Relaxed structures from a DFT study of interstitial O in Al2O3 (R-3c)

They can include metastable forms and reference structures, such as a clean host or a free molecule. Learned potentials proposed many of the starting structures, and made any amorphous part.

A periodic cell (Al76O115, charge +2, net moment 2 μB), relaxed in HSE06:
191
Lattice="4.7596 10.9917 -4.3321 7.1393 -9.6178 -4.3321 -11.8989 -1.374 -4.3321" pbc="T T T"
Al -0.006 -0.015 -11.061
Al 0.002 -2.755 -10.58
Al -2.385 1.375 -10.575
Al 2.376 1.368 -10.557
O -3.108 -5.392 -9.755
O -0.922 -4.132 -9.752
O -3.104 -2.871 -9.751
O 4.033 -1.265 -9.751
O -3.288 -0.004 -9.751
O 6.216 -0.002 -9.758
O 4.03 1.258 -9.754
O 1.65 -2.86 -9.745
O -0.726 -1.266 -9.747
O 1.455 -0.005 -9.742
O -0.726 1.26 -9.749
O -3.105 2.865 -9.739
O 1.647 2.856 -9.748
O -0.918 4.119 -9.749
O -3.11 5.389 -9.745
Al -4.757 -5.476 -8.891
Al 0.009 -5.495 -8.904
Al -2.376 -1.384 -8.911
Al 2.385 -1.379 -8.907
Al 7.134 -1.376 -8.916
Al -0.004 2.747 -8.903
Al 4.764 2.748 -8.927
Al -4.752 2.751 -8.907
Al -2.381 6.87 -8.905
Al -2.369 -4.128 -8.424
Al 2.37 -4.113 -8.424
Al -4.733 0.007 -8.432
Al -0.004 -0.008 -8.424
Al 4.771 0.001 -8.432
Al 9.509 -0.012 -8.415
Al -2.377 4.12 -8.413
Al 2.382 4.127 -8.431
Al -4.762 8.207 -8.412
Al -4.827 -8.274 -8.328
O -3.837 -9.623 -7.581
O -6.445 -8.358 -7.56
O -1.651 -8.369 -7.589
O -4.017 -6.796 -7.621
O 0.721 -6.758 -7.587
O -6.212 -5.502 -7.572
O -1.458 -5.504 -7.587
O 3.271 -5.483 -7.574
O -4.023 -4.255 -7.581
O 0.724 -4.232 -7.581
O 5.482 -4.239 -7.57
O -6.379 -2.659 -7.591
O -1.65 -2.64 -7.588
O 3.106 -2.633 -7.578
O 7.871 -2.641 -7.586
O -3.829 -1.379 -7.586
O 0.924 -1.365 -7.563
O 5.689 -1.373 -7.589
O 10.443 -1.376 -7.575
O -6.385 -0.12 -7.593
O -1.646 -0.114 -7.575
O 3.111 -0.115 -7.591
O 7.873 -0.119 -7.59
O -4.022 1.487 -7.581
O 0.729 1.48 -7.578
O 5.509 1.493 -7.609
O 10.252 1.489 -7.597
O -1.447 2.744 -7.573
O 8.058 2.748 -7.587
O -6.2 2.751 -7.587
O 3.312 2.751 -7.599
O -4.024 4.009 -7.576
O 0.738 4 -7.57
O 5.489 4.02 -7.593
O -6.408 5.604 -7.582
O -1.648 5.602 -7.578
O 3.107 5.611 -7.588
O -3.836 6.858 -7.583
O 0.924 6.866 -7.587
O -6.413 8.129 -7.584
O -1.656 8.125 -7.588
O -4.039 9.708 -7.579
Al 2.389 1.378 -6.822
Al 7.151 1.367 -6.751
Al -7.159 -6.858 -6.721
Al -2.373 -6.873 -6.74
Al 2.357 -6.876 -6.743
Al -4.745 -2.759 -6.741
Al -0.003 -2.756 -6.747
Al 4.765 -2.734 -6.745
Al 9.519 -2.727 -6.741
Al -7.078 1.371 -6.731
Al -2.38 1.372 -6.747
Al -4.757 5.489 -6.735
Al -0.001 5.493 -6.746
Al 4.759 5.505 -6.747
Al -2.376 9.608 -6.741
Al 2.369 -9.615 -6.264
Al -0.005 -5.493 -6.258
Al -7.118 -1.384 -6.271
Al -2.398 -1.382 -6.275
Al 2.39 -1.378 -6.258
Al 7.153 -1.387 -6.271
Al 0.013 2.745 -6.256
Al -9.452 2.829 -6.31
Al -4.746 2.756 -6.26
Al 4.809 2.765 -6.299
Al -2.379 6.866 -6.258
Al 2.378 6.868 -6.264
Al 7.137 6.878 -6.251
Al -4.769 -5.492 -6.243
Al 4.652 -5.451 -6.247
O 3.948 1.336 -5.497
O 4.032 -9.731 -5.426
O 1.648 -8.127 -5.428
O 6.432 -8.093 -5.404
O -0.927 -6.873 -5.426
O 3.822 -6.865 -5.409
O -3.114 -5.618 -5.424
O 1.643 -5.6 -5.412
O 6.352 -5.579 -5.372
O -5.491 -4.011 -5.415
O -0.731 -4.011 -5.415
O 4.005 -3.989 -5.402
O -3.304 -2.755 -5.422
O 6.218 -2.753 -5.42
O -8.076 -2.737 -5.421
O 1.446 -2.725 -5.396
O -10.291 -1.47 -5.416
O -5.485 -1.492 -5.423
O -0.747 -1.509 -5.426
O 4.047 -1.491 -5.429
O -7.881 0.105 -5.439
O -3.102 0.108 -5.411
O 1.677 0.139 -5.376
O 6.454 0.102 -5.43
O -10.361 1.425 -5.382
O -5.677 1.371 -5.419
O -0.905 1.366 -5.395
O -7.854 2.637 -5.43
O -3.102 2.631 -5.414
O 1.701 2.612 -5.402
O 6.432 2.637 -5.425
O -5.484 4.234 -5.416
O -0.719 4.219 -5.395
O 4.046 4.232 -5.438
O -3.304 5.498 -5.412
O 1.454 5.49 -5.418
O 6.22 5.501 -5.417
O -0.729 6.748 -5.416
O 4.028 6.751 -5.417
O 1.638 8.348 -5.424
O 6.397 8.372 -5.422
O 3.801 9.57 -5.388
Al -0.028 -0.068 -4.657
Al 4.72 -8.247 -4.56
Al -2.384 -4.127 -4.581
Al 2.358 -4.112 -4.561
Al 4.856 -0.062 -4.592
Al -4.765 -0.011 -4.578
Al -2.394 4.13 -4.58
Al 2.398 4.143 -4.621
Al 4.756 8.214 -4.552
Al -9.471 -0.052 -4.5
Al 2.676 1.369 -4.273
Al 2.374 -6.859 -4.092
Al -4.766 -2.757 -4.097
Al -0.011 -2.751 -4.09
Al 4.756 -2.763 -4.088
Al -7.133 1.377 -4.093
Al -2.413 1.368 -4.098
Al -0.006 5.507 -4.1
Al 4.779 5.492 -4.103
O -1.652 -2.851 -3.25
O -4.044 -1.265 -3.259
O -6.228 -0.006 -3.26
O 3.381 -0.035 -3.3
O -4.045 1.258 -3.252
O 0.436 1.458 -3.278
O 3.212 2.91 -3.327
O 3.109 5.398 -3.271
O 3.099 -5.374 -3.246
O 0.916 -4.101 -3.242
O 3.102 -2.851 -3.246
O 0.718 -1.166 -3.245
O -1.456 0.006 -3.23
O -1.732 2.882 -3.242
O 0.919 4.113 -3.218
O 1.623 1.513 -2.722
Al -2.424 -1.396 -2.413
Al 2.393 -1.366 -2.416
Al -0.206 2.964 -2.343
Al -0.108 -0.085 -1.823

A periodic cell (Al76O115, charge -2), relaxed in HSE06:
191
Lattice="4.7596 10.9917 -4.3321 7.1393 -9.6178 -4.3321 -11.8989 -1.374 -4.3321" pbc="T T T"
Al 0 -0.014 -11.071
Al 0.005 -2.783 -10.601
Al -2.393 1.367 -10.588
Al 2.379 1.367 -10.589
O -2.876 -3 -9.933
O -3.085 -5.441 -9.755
O -0.838 -4.187 -9.756
O -0.722 -1.278 -9.76
O 4.005 -1.255 -9.756
O 1.648 2.856 -9.751
O -0.92 4.116 -9.752
O 1.653 -2.864 -9.743
O -3.303 0.013 -9.743
O 1.445 -0.004 -9.748
O 6.228 0.004 -9.747
O -0.738 1.251 -9.741
O 4.006 1.261 -9.737
O -3.104 2.862 -9.75
O -3.113 5.377 -9.749
Al -2.387 -1.452 -8.993
Al -4.735 -5.501 -8.899
Al 0.036 -5.533 -8.907
Al 2.375 -1.368 -8.903
Al -4.753 2.715 -8.906
Al -0.002 2.744 -8.908
Al 4.762 2.749 -8.921
Al -2.382 6.859 -8.899
Al 7.121 -1.381 -8.815
Al -2.338 -4.16 -8.483
O -4.133 -1.907 -8.519
Al -4.764 -8.251 -8.414
Al 2.384 -4.11 -8.412
Al -0.033 -0.005 -8.419
Al 4.764 0.007 -8.429
Al 9.503 -0.009 -8.424
Al -2.381 4.115 -8.424
Al 2.377 4.128 -8.431
Al -4.763 8.231 -8.421
Al -4.685 -0.111 -8.261
O -3.841 -9.626 -7.576
O -6.411 -8.361 -7.573
O -1.65 -8.361 -7.586
O -4.03 -6.78 -7.576
O 0.743 -6.759 -7.59
O -6.217 -5.499 -7.585
O -1.442 -5.511 -7.587
O 3.311 -5.473 -7.563
O -3.998 -4.284 -7.59
O 0.73 -4.229 -7.572
O 5.497 -4.221 -7.568
O 7.89 -2.678 -7.633
O -6.446 -2.634 -7.565
O -1.704 -2.624 -7.593
O 3.101 -2.627 -7.572
O 0.899 -1.374 -7.581
O 5.642 -1.385 -7.645
O 10.481 -1.399 -7.635
O -6.442 -0.125 -7.599
O -1.704 -0.131 -7.57
O 3.095 -0.108 -7.578
O -3.995 1.525 -7.573
O 0.726 1.483 -7.594
O 5.464 1.539 -7.634
O 10.247 1.477 -7.582
O -6.207 2.74 -7.578
O -1.445 2.753 -7.58
O 3.286 2.764 -7.586
O 8.058 2.75 -7.582
O -4.026 4.018 -7.582
O 0.727 4.017 -7.585
O 5.478 4.036 -7.594
O -6.392 5.593 -7.59
O -1.66 5.586 -7.574
O 3.106 5.617 -7.594
O -3.85 6.856 -7.582
O 0.918 6.871 -7.582
O -6.405 8.123 -7.58
O -4.036 9.722 -7.584
O 7.883 -0.116 -7.518
O -1.674 8.082 -7.53
Al -4.687 -2.648 -6.904
Al 9.527 -2.797 -6.843
Al -7.136 -6.87 -6.737
Al -2.378 -6.877 -6.746
Al 2.389 -6.861 -6.727
Al -0.032 -2.744 -6.745
Al 4.798 -2.7 -6.746
Al -7.127 1.354 -6.744
Al -2.341 1.402 -6.68
Al 2.374 1.381 -6.744
Al 7.09 1.394 -6.718
Al -4.75 5.49 -6.734
Al -0.008 5.509 -6.737
Al 4.751 5.501 -6.747
Al -2.371 9.614 -6.734
O -4.133 -0.851 -6.645
Al 2.363 -9.601 -6.348
Al -4.76 -5.475 -6.256
Al 0.001 -5.492 -6.265
Al 2.373 -1.376 -6.257
Al -9.495 2.719 -6.257
Al -4.73 2.747 -6.26
Al 0.02 2.775 -6.26
Al 4.76 2.752 -6.268
Al 2.367 6.882 -6.26
Al 7.138 6.862 -6.257
Al 4.768 -5.471 -6.243
Al -7.18 -1.413 -6.241
Al -2.389 -1.303 -6.171
Al -2.376 6.88 -6.243
Al 7.246 -1.236 -5.924
O 6.165 0.2 -5.631
O 4.019 -9.732 -5.42
O 1.654 -8.106 -5.413
O 6.409 -8.123 -5.4
O -0.922 -6.867 -5.426
O 3.85 -6.841 -5.389
O -3.105 -5.617 -5.416
O 1.652 -5.59 -5.418
O 6.422 -5.599 -5.406
O -5.5 -4.046 -5.4
O -0.738 -4.002 -5.424
O 4.046 -3.992 -5.405
O -8.114 -2.784 -5.415
O -3.304 -2.767 -5.422
O 1.448 -2.745 -5.414
O 6.25 -2.714 -5.394
O -10.259 -1.489 -5.407
O -0.724 -1.476 -5.403
O 4.012 -1.49 -5.407
O -7.882 0.107 -5.422
O 1.642 0.113 -5.415
O -5.643 1.334 -5.435
O -10.438 1.362 -5.412
O -0.845 1.43 -5.406
O 3.791 1.402 -5.419
O -7.837 2.606 -5.42
O -3.087 2.687 -5.401
O 1.654 2.651 -5.42
O 6.401 2.666 -5.434
O -5.457 4.221 -5.407
O -0.722 4.245 -5.408
O 4.035 4.235 -5.425
O -3.299 5.513 -5.402
O 1.471 5.484 -5.436
O 6.222 5.491 -5.415
O -0.725 6.748 -5.417
O 4.031 6.751 -5.43
O 6.39 8.342 -5.424
O 1.64 8.364 -5.411
O 3.836 9.619 -5.414
O -5.737 -1.58 -5.202
O -2.88 0.246 -5.228
Al -4.654 -0.147 -4.91
Al 4.743 -8.249 -4.572
Al -2.395 -4.118 -4.577
Al 2.384 -4.112 -4.574
Al -9.513 -0.006 -4.566
Al -0.003 0.027 -4.56
Al 4.721 0.03 -4.592
Al 2.389 4.122 -4.583
Al -2.372 4.151 -4.562
Al 4.752 8.24 -4.584
Al 2.373 -6.87 -4.092
Al -4.81 -2.77 -4.114
Al -0.003 -2.742 -4.092
Al 4.761 -2.74 -4.085
Al -7.096 1.329 -4.082
Al 2.371 1.381 -4.095
Al 0.007 5.499 -4.098
Al 4.789 5.482 -4.106
Al -2.376 1.424 -3.987
O 0.917 -4.119 -3.254
O -4.017 -1.255 -3.315
O 0.937 4.115 -3.255
O 3.138 5.352 -3.273
O 3.106 -5.381 -3.247
O -1.653 -2.851 -3.249
O 3.1 -2.865 -3.249
O 0.727 -1.262 -3.249
O -6.254 0.015 -3.184
O -1.42 0.025 -3.194
O 3.274 -0.004 -3.249
O -4.007 1.313 -3.189
O 0.74 1.273 -3.234
O -1.63 2.895 -3.22
O 3.114 2.854 -3.249
Al -2.398 -1.362 -2.407
Al 2.361 -1.384 -2.405
Al 0.018 2.76 -2.392
Al -0.006 0.002 -1.911

A periodic cell (Al76O115, charge +1, net moment 1 μB), relaxed in HSE06:
191
Lattice="4.7596 10.9917 -4.3321 7.1393 -9.6178 -4.3321 -11.8989 -1.374 -4.3321" pbc="T T T"
Al -0.006 -0.006 -11.063
Al -0.001 -2.751 -10.582
Al -2.377 1.384 -10.575
Al 2.375 1.375 -10.591
O 4.031 -1.261 -9.756
O 6.214 -0.002 -9.759
O 4.029 1.263 -9.759
O -3.352 -8.172 -9.687
O -3.115 -5.377 -9.742
O -0.92 -4.127 -9.746
O -3.1 -2.862 -9.749
O 1.65 -2.858 -9.746
O -0.725 -1.263 -9.743
O -3.287 0.005 -9.746
O 1.457 -0.001 -9.746
O -0.727 1.263 -9.741
O -3.106 2.87 -9.737
O 1.65 2.862 -9.744
O -0.924 4.129 -9.732
O -3.113 5.394 -9.743
Al -4.762 -5.469 -8.879
Al 0.002 -5.497 -8.904
Al -2.376 -1.377 -8.908
Al 2.384 -1.374 -8.914
Al 7.133 -1.377 -8.914
Al -4.752 2.759 -8.903
Al -0.003 2.753 -8.903
Al 4.762 2.751 -8.931
Al -2.387 6.878 -8.906
Al -2.374 -4.12 -8.422
Al 2.374 -4.115 -8.425
Al -4.73 0.016 -8.428
Al -0.003 -0.004 -8.429
Al 4.775 0.005 -8.44
Al 9.511 -0.009 -8.411
Al -2.375 4.126 -8.412
Al 2.383 4.134 -8.43
Al -4.768 8.242 -8.421
Al -4.773 -8.236 -8.347
O -3.845 -9.618 -7.566
O -1.661 -8.353 -7.587
O -6.423 -8.347 -7.553
O 0.72 -6.755 -7.586
O -4.044 -6.744 -7.554
O -6.223 -5.485 -7.564
O -1.459 -5.494 -7.581
O 3.284 -5.486 -7.574
O -4.022 -4.233 -7.575
O 0.727 -4.229 -7.58
O 5.484 -4.233 -7.576
O -6.366 -2.659 -7.594
O -1.649 -2.634 -7.584
O 3.108 -2.631 -7.582
O 7.872 -2.642 -7.582
O -3.827 -1.371 -7.582
O 0.926 -1.364 -7.57
O 5.689 -1.37 -7.591
O 10.441 -1.38 -7.573
O -6.378 -0.113 -7.594
O -1.646 -0.11 -7.575
O 3.114 -0.113 -7.601
O 7.873 -0.118 -7.588
O -4.018 1.495 -7.577
O 0.728 1.484 -7.585
O 5.517 1.498 -7.615
O 10.243 1.484 -7.577
O -6.197 2.757 -7.582
O -1.447 2.75 -7.571
O 3.317 2.755 -7.605
O 8.062 2.756 -7.581
O -4.023 4.016 -7.573
O 0.739 4.005 -7.568
O 5.493 4.025 -7.591
O -6.41 5.605 -7.58
O -1.65 5.61 -7.574
O 3.11 5.614 -7.58
O -3.841 6.872 -7.585
O 0.923 6.87 -7.578
O -6.417 8.13 -7.58
O -1.659 8.132 -7.588
O -4.043 9.735 -7.595
Al 2.387 1.38 -6.84
Al -2.389 9.617 -6.752
Al -7.15 -6.856 -6.724
Al -2.38 -6.863 -6.736
Al 2.361 -6.871 -6.74
Al -4.743 -2.752 -6.736
Al -0.001 -2.75 -6.745
Al 4.767 -2.737 -6.745
Al 9.523 -2.747 -6.735
Al -7.095 1.38 -6.734
Al -2.374 1.378 -6.738
Al 7.156 1.371 -6.749
Al -4.757 5.498 -6.737
Al -0.001 5.496 -6.738
Al 4.76 5.508 -6.738
Al 2.369 -9.614 -6.26
Al -0.005 -5.488 -6.258
Al -7.123 -1.374 -6.272
Al -2.394 -1.373 -6.27
Al 2.393 -1.377 -6.265
Al 7.16 -1.387 -6.271
Al 0.017 2.747 -6.253
Al -4.746 2.758 -6.255
Al 4.814 2.773 -6.302
Al -2.379 6.87 -6.259
Al 2.378 6.864 -6.256
Al 7.138 6.882 -6.251
Al -4.763 -5.491 -6.239
Al 4.685 -5.464 -6.245
Al -9.517 2.769 -6.245
O 3.971 1.328 -5.52
O 4.023 -9.732 -5.414
O 1.647 -8.123 -5.428
O 6.385 -8.115 -5.37
O -0.925 -6.864 -5.423
O 3.819 -6.862 -5.405
O -3.108 -5.604 -5.406
O 1.642 -5.596 -5.413
O 6.34 -5.56 -5.366
O -5.489 -4.006 -5.408
O -0.729 -4.004 -5.413
O 4.008 -3.99 -5.408
O -8.075 -2.732 -5.425
O -3.302 -2.745 -5.414
O 1.45 -2.725 -5.403
O 6.219 -2.746 -5.419
O -10.301 -1.48 -5.412
O -5.488 -1.485 -5.421
O -0.742 -1.499 -5.427
O 4.052 -1.491 -5.435
O -7.892 0.117 -5.446
O -3.106 0.115 -5.411
O 1.683 0.136 -5.399
O 6.463 0.105 -5.431
O -5.681 1.377 -5.418
O -0.913 1.368 -5.411
O -7.869 2.635 -5.42
O -3.1 2.638 -5.404
O 1.71 2.613 -5.42
O 6.435 2.643 -5.424
O -5.486 4.236 -5.413
O -0.717 4.221 -5.398
O 4.047 4.234 -5.434
O -3.302 5.499 -5.412
O 1.458 5.488 -5.41
O 6.22 5.506 -5.414
O -0.729 6.75 -5.415
O 4.027 6.753 -5.41
O 1.638 8.347 -5.42
O 6.397 8.371 -5.422
O 3.801 9.577 -5.389
Al 4.731 -8.24 -4.55
Al -2.38 -4.117 -4.572
Al 2.364 -4.11 -4.564
Al 4.871 -0.067 -4.59
Al -9.539 0.017 -4.571
Al -4.766 -0.002 -4.576
Al -0.024 -0.049 -4.648
Al -2.382 4.13 -4.567
Al 2.398 4.133 -4.584
Al 4.759 8.221 -4.553
Al 2.701 1.365 -4.315
Al 2.378 -6.855 -4.093
Al -4.768 -2.753 -4.093
Al 4.755 -2.758 -4.089
Al -0.007 -2.742 -4.087
Al -7.15 1.376 -4.093
Al -2.402 1.377 -4.083
Al 0.002 5.495 -4.091
Al 4.767 5.49 -4.091
O -4.049 -1.263 -3.254
O 0.716 -1.182 -3.254
O 3.413 -0.054 -3.313
O -6.229 0.001 -3.261
O 3.214 2.9 -3.328
O 3.101 -5.371 -3.244
O 0.916 -4.101 -3.243
O -1.652 -2.852 -3.247
O 3.1 -2.848 -3.249
O -1.482 -0.009 -3.235
O -4.044 1.263 -3.248
O 0.398 1.368 -3.245
O -1.689 2.877 -3.221
O 0.919 4.105 -3.226
O 3.105 5.383 -3.25
O 1.667 1.385 -2.89
Al -2.426 -1.394 -2.408
Al 2.387 -1.358 -2.418
Al -0.126 2.914 -2.27
Al -0.116 -0.056 -1.827

A periodic cell (Al76O115), relaxed in HSE06:
191
Lattice="4.7596 10.9917 -4.3321 7.1393 -9.6178 -4.3321 -11.8989 -1.374 -4.3321" pbc="T T T"
Al 0.002 -0.002 -11.07
Al 0.006 -2.748 -10.587
Al -2.374 1.381 -10.585
Al 2.381 1.375 -10.597
O -3.101 -2.855 -9.752
O 4.031 -1.262 -9.753
O 6.213 -0.002 -9.753
O 4.031 1.258 -9.751
O -3.1 -5.365 -9.741
O -0.912 -4.118 -9.743
O 1.656 -2.857 -9.747
O -0.721 -1.262 -9.748
O -3.291 0.003 -9.75
O 1.462 -0.001 -9.746
O -0.724 1.262 -9.745
O -3.103 2.866 -9.744
O 1.653 2.859 -9.743
O -0.923 4.128 -9.737
O -3.109 5.39 -9.749
O -3.291 -8.13 -9.616
Al -4.752 -5.485 -8.895
Al 0.012 -5.489 -8.901
Al -2.373 -1.376 -8.911
Al 2.385 -1.374 -8.908
Al 7.133 -1.375 -8.909
Al 4.764 2.747 -8.92
Al -4.747 2.757 -8.903
Al 0.001 2.751 -8.904
Al -2.39 6.875 -8.909
Al -4.755 -8.231 -8.379
Al -2.374 -4.123 -8.425
Al 2.388 -4.119 -8.425
Al -4.738 0.01 -8.428
Al 0.001 -0.003 -8.43
Al 4.767 0.003 -8.433
Al 9.514 -0.004 -8.418
Al -2.37 4.125 -8.419
Al 2.384 4.122 -8.426
Al -4.767 8.248 -8.437
O -3.835 -9.619 -7.567
O -1.641 -8.356 -7.565
O -6.412 -8.348 -7.563
O 0.733 -6.755 -7.58
O -6.218 -5.491 -7.577
O -1.453 -5.495 -7.579
O 3.3 -5.491 -7.578
O -4.025 -4.23 -7.579
O 0.735 -4.233 -7.582
O 5.491 -4.229 -7.583
O -6.386 -2.652 -7.593
O -1.65 -2.641 -7.589
O 3.112 -2.632 -7.583
O 7.872 -2.627 -7.583
O -3.832 -1.378 -7.589
O 0.926 -1.369 -7.574
O 5.685 -1.371 -7.587
O 10.444 -1.373 -7.575
O -6.383 -0.112 -7.588
O -1.649 -0.119 -7.589
O 3.113 -0.111 -7.586
O 7.87 -0.113 -7.586
O -4.016 1.492 -7.585
O 0.733 1.481 -7.585
O 5.507 1.49 -7.598
O 10.248 1.484 -7.578
O -1.449 2.748 -7.581
O 3.319 2.747 -7.596
O -6.178 2.767 -7.58
O 8.068 2.753 -7.581
O -4.012 4.019 -7.576
O 0.734 4.006 -7.58
O 5.499 4.014 -7.588
O -6.403 5.609 -7.58
O -1.649 5.609 -7.578
O 3.111 5.6 -7.58
O -3.84 6.873 -7.587
O 0.917 6.862 -7.585
O -6.412 8.132 -7.584
O -1.662 8.129 -7.587
O -4.037 9.732 -7.597
O -4.043 -6.738 -7.546
Al 2.384 1.381 -6.785
Al -2.387 9.618 -6.75
Al -7.141 -6.862 -6.732
Al -2.377 -6.867 -6.738
Al 2.38 -6.871 -6.742
Al -4.755 -2.751 -6.741
Al 0.001 -2.757 -6.748
Al 4.766 -2.746 -6.743
Al 9.524 -2.739 -6.736
Al -7.087 1.393 -6.735
Al -2.372 1.37 -6.741
Al 7.153 1.374 -6.746
Al -4.751 5.499 -6.739
Al 0.001 5.49 -6.738
Al 4.764 5.495 -6.737
Al 2.372 -9.615 -6.26
Al 0.003 -5.5 -6.258
Al 4.747 -5.491 -6.257
Al -7.138 -1.368 -6.269
Al -2.399 -1.381 -6.273
Al 2.388 -1.373 -6.256
Al 7.153 -1.38 -6.266
Al 0.014 2.74 -6.255
Al -4.737 2.758 -6.254
Al 4.796 2.764 -6.284
Al -2.378 6.869 -6.261
Al 2.383 6.855 -6.26
Al 7.141 6.878 -6.259
Al -4.758 -5.494 -6.249
Al -9.49 2.771 -6.245
O 3.919 1.352 -5.468
O 4.02 -9.737 -5.405
O 1.652 -8.129 -5.421
O 6.417 -8.125 -5.37
O -0.919 -6.869 -5.416
O 3.836 -6.87 -5.412
O -3.106 -5.607 -5.409
O 1.655 -5.606 -5.416
O 6.396 -5.59 -5.4
O -5.494 -4.011 -5.414
O -0.727 -4.021 -5.414
O 4.03 -4.007 -5.416
O -3.308 -2.752 -5.417
O -8.072 -2.738 -5.427
O 1.457 -2.747 -5.418
O 6.224 -2.748 -5.419
O -10.285 -1.483 -5.435
O -5.495 -1.489 -5.424
O -0.744 -1.525 -5.445
O 4.045 -1.493 -5.427
O -7.878 0.124 -5.434
O -3.124 0.106 -5.434
O 1.67 0.13 -5.392
O 6.44 0.108 -5.426
O -0.932 1.345 -5.448
O -5.672 1.379 -5.418
O -7.846 2.649 -5.408
O -3.098 2.634 -5.407
O 1.7 2.642 -5.443
O 6.429 2.641 -5.421
O -5.476 4.239 -5.413
O -0.715 4.223 -5.408
O 4.051 4.243 -5.434
O -3.295 5.497 -5.413
O 1.462 5.495 -5.415
O 6.228 5.502 -5.415
O -0.728 6.754 -5.416
O 4.035 6.755 -5.416
O 1.637 8.341 -5.422
O 6.404 8.359 -5.419
O 3.803 9.574 -5.394
Al -0.028 -0.084 -4.654
Al 4.757 -8.242 -4.563
Al -2.384 -4.127 -4.573
Al 2.381 -4.121 -4.574
Al -9.535 0.017 -4.59
Al -4.765 -0.006 -4.577
Al 4.826 -0.044 -4.581
Al -2.371 4.119 -4.566
Al 2.4 4.141 -4.569
Al 4.762 8.225 -4.56
Al 2.627 1.415 -4.203
Al 2.386 -6.865 -4.095
Al -4.774 -2.76 -4.098
Al -0.005 -2.778 -4.088
Al 4.76 -2.759 -4.093
Al -7.145 1.38 -4.09
Al -2.382 1.357 -4.082
Al 0.007 5.505 -4.089
Al 4.774 5.494 -4.091
O 3.112 -5.379 -3.25
O 0.926 -4.131 -3.25
O -1.66 -2.883 -3.25
O 3.106 -2.855 -3.254
O 0.711 -1.289 -3.261
O -1.58 -0.096 -3.274
O -6.227 0.003 -3.257
O 3.368 -0.023 -3.29
O 0.207 1.09 -3.259
O -4.04 1.258 -3.251
O 3.252 2.946 -3.305
O -4.073 -1.279 -3.25
O -1.659 2.876 -3.234
O 0.938 4.165 -3.23
O 3.122 5.412 -3.249
O 1.426 1.702 -2.984
Al -2.443 -1.42 -2.414
Al 2.371 -1.356 -2.429
Al -0.001 2.824 -2.344
Al -0.099 -0.074 -1.868
